Relaxed structures: Cs4BeP2

Films of Cs4BeP2 with (10-10) faces were cut to different thicknesses. Each has the bulk's composition, and bare surfaces. Indices refer to the conventional cell of the ordered crystal (R-3m). The in-plane lattice was held at the bulk's, and all atoms relaxed.

The (10-10) surface of Cs4BeP2 (R-3m), 5.2 Å film, relaxed in HSE06:
21
Lattice="26.5743 0 0 0 6.1097 0 0 0 16.451" pbc="T T F"
Cs 0.15 3.055 4.51
Cs 4.911 3.055 6.269
Cs 18.33 3.055 6.335
Cs 22.79 0 6.37
P 24.492 3.055 7.083
Cs 13.864 3.055 7.36
P 1.824 3.055 7.542
Be 26.407 3.055 7.558
Cs 8.734 0 7.898
P 19.702 0 8.005
Be 17.716 0 8.226
P 15.731 0 8.446
Cs 0.124 0 8.553
P 7.035 3.055 8.909
Be 9.026 3.055 8.893
Cs 21.568 3.055 9.091
P 10.94 3.055 9.368
Cs 12.642 0 10.081
Cs 17.102 3.055 10.116
Cs 3.947 3.055 10.183
Cs 8.708 3.055 11.941

The (10-10) surface of Cs4BeP2 (R-3m), 5.2 Å film, relaxed in PBEsol:
21
Lattice="26.1892 0 0 0 5.9766 0 0 0 16.451" pbc="T T F"
Cs 0.165 2.988 4.665
Cs 4.762 2.988 6.256
Cs 22.459 0 6.398
Cs 18.084 2.988 6.37
P 24.086 2.988 7.161
Cs 13.692 2.988 7.311
Cs 8.649 0 7.733
P 1.79 2.988 7.682
Be 25.988 2.988 7.685
P 19.445 0 8.033
Be 17.459 0 8.226
P 15.473 0 8.418
Cs 0.08 0 8.718
P 6.94 2.988 8.769
Be 8.931 2.988 8.766
Cs 21.227 2.988 9.14
P 10.832 2.988 9.29
Cs 12.46 0 10.053
Cs 16.835 2.988 10.081
Cs 3.968 2.988 10.195
Cs 8.565 2.988 11.786

The (10-10) surface of Cs4BeP2 (R-3m), 5.2 Å film, relaxed in r2SCAN:
21
Lattice="26.5555 0 0 0 6.108 0 0 0 16.451" pbc="T T F"
Cs 0.146 3.054 4.509
Cs 4.892 3.054 6.253
Cs 22.761 0 6.395
Cs 18.29 3.054 6.352
P 24.457 3.054 7.105
Cs 13.867 3.054 7.318
P 1.807 3.054 7.569
Be 26.373 3.054 7.574
Cs 8.771 0 7.824
P 19.693 0 8.078
Be 17.704 0 8.226
P 15.715 0 8.373
Cs 0.081 0 8.627
P 7.045 3.054 8.882
Be 9.035 3.054 8.877
Cs 21.54 3.054 9.133
P 10.95 3.054 9.346
Cs 12.646 0 10.056
Cs 17.118 3.054 10.099
Cs 3.96 3.054 10.198
Cs 8.706 3.054 11.942

The (10-10) surface of Cs4BeP2 (R-3m), 8.6 Å film, relaxed in HSE06:
35
Lattice="26.5743 0 0 0 6.1097 0 0 0 19.902" pbc="T T F"
Cs 7.045 3.055 4.387
Cs 1.965 3.055 5.645
Cs 20.059 3.055 5.664
Cs 24.437 0 6.673
Cs 15.513 3.055 6.839
P 4.722 3.055 7.317
P 8.677 3.055 7.268
Be 6.708 3.055 7.414
Be 19.105 0 7.52
P 21.111 0 7.461
P 17.119 0 7.684
P 26.101 3.055 8.011
Cs 10.158 0 8.326
Cs 6.153 0 8.576
Cs 1.826 0 8.81
Cs 22.625 3.055 9.056
Cs 18.611 3.055 9.256
Be 0 3.055 9.951
Cs 7.963 3.055 10.646
Cs 3.95 3.055 10.846
Cs 24.749 0 11.092
Cs 20.421 0 11.326
Cs 16.417 0 11.576
P 0.474 3.055 11.891
P 9.456 0 12.218
P 5.463 0 12.442
Be 7.469 0 12.382
Be 19.867 3.055 12.488
P 17.898 3.055 12.634
P 21.853 3.055 12.585
Cs 11.061 3.055 13.063
Cs 2.138 0 13.229
Cs 6.515 3.055 14.238
Cs 24.609 3.055 14.258
Cs 19.53 3.055 15.515

The (10-10) surface of Cs4BeP2 (R-3m), 8.6 Å film, relaxed in PBEsol:
35
Lattice="26.1892 0 0 0 5.9766 0 0 0 19.902" pbc="T T F"
Cs 6.801 2.988 4.486
Cs 1.895 2.988 5.653
Cs 19.803 2.988 5.722
Cs 24.144 0 6.721
Cs 15.296 2.988 6.946
P 8.484 2.988 7.298
P 4.527 2.988 7.448
P 20.853 0 7.484
Be 6.516 2.988 7.487
Be 18.849 0 7.569
P 16.869 0 7.798
P 25.74 2.988 8.005
Cs 9.952 0 8.352
Cs 6.025 0 8.68
Cs 1.852 0 8.819
Cs 22.336 2.988 9.004
Cs 18.414 2.988 9.265
Be 0 2.988 9.951
Cs 7.775 2.988 10.637
Cs 3.853 2.988 10.898
Cs 24.338 0 11.083
Cs 20.164 0 11.223
Cs 16.237 0 11.55
P 0.45 2.988 11.897
P 9.32 0 12.105
Be 7.34 0 12.333
P 5.336 0 12.418
Be 19.673 2.988 12.415
P 21.662 2.988 12.454
P 17.706 2.988 12.604
Cs 10.893 2.988 12.956
Cs 2.046 0 13.181
Cs 6.386 2.988 14.18
Cs 24.294 2.988 14.249
Cs 19.388 2.988 15.416

The (10-10) surface of Cs4BeP2 (R-3m), 8.6 Å film, relaxed in r2SCAN:
35
Lattice="26.5555 0 0 0 6.108 0 0 0 19.902" pbc="T T F"
Cs 7.034 3.054 4.355
Cs 1.964 3.054 5.622
Cs 20.01 3.054 5.663
Cs 24.452 0 6.69
Cs 15.47 3.054 6.877
P 4.725 3.054 7.333
P 8.683 3.054 7.258
Be 6.713 3.054 7.402
Be 19.094 0 7.522
P 21.099 0 7.476
P 17.109 0 7.686
P 26.096 3.054 8.009
Cs 10.162 0 8.347
Cs 6.183 0 8.612
Cs 1.888 0 8.832
Cs 22.614 3.054 9.039
Cs 18.632 3.054 9.253
Be 0 3.054 9.951
Cs 7.923 3.054 10.65
Cs 3.942 3.054 10.863
Cs 24.667 0 11.07
Cs 20.372 0 11.29
Cs 16.393 0 11.555
P 0.46 3.054 11.893
P 9.447 0 12.216
P 5.457 0 12.426
Be 7.461 0 12.38
Be 19.842 3.054 12.5
P 17.873 3.054 12.644
P 21.83 3.054 12.569
Cs 11.086 3.054 13.025
Cs 2.103 0 13.212
Cs 6.545 3.054 14.239
Cs 24.592 3.054 14.28
Cs 19.522 3.054 15.547
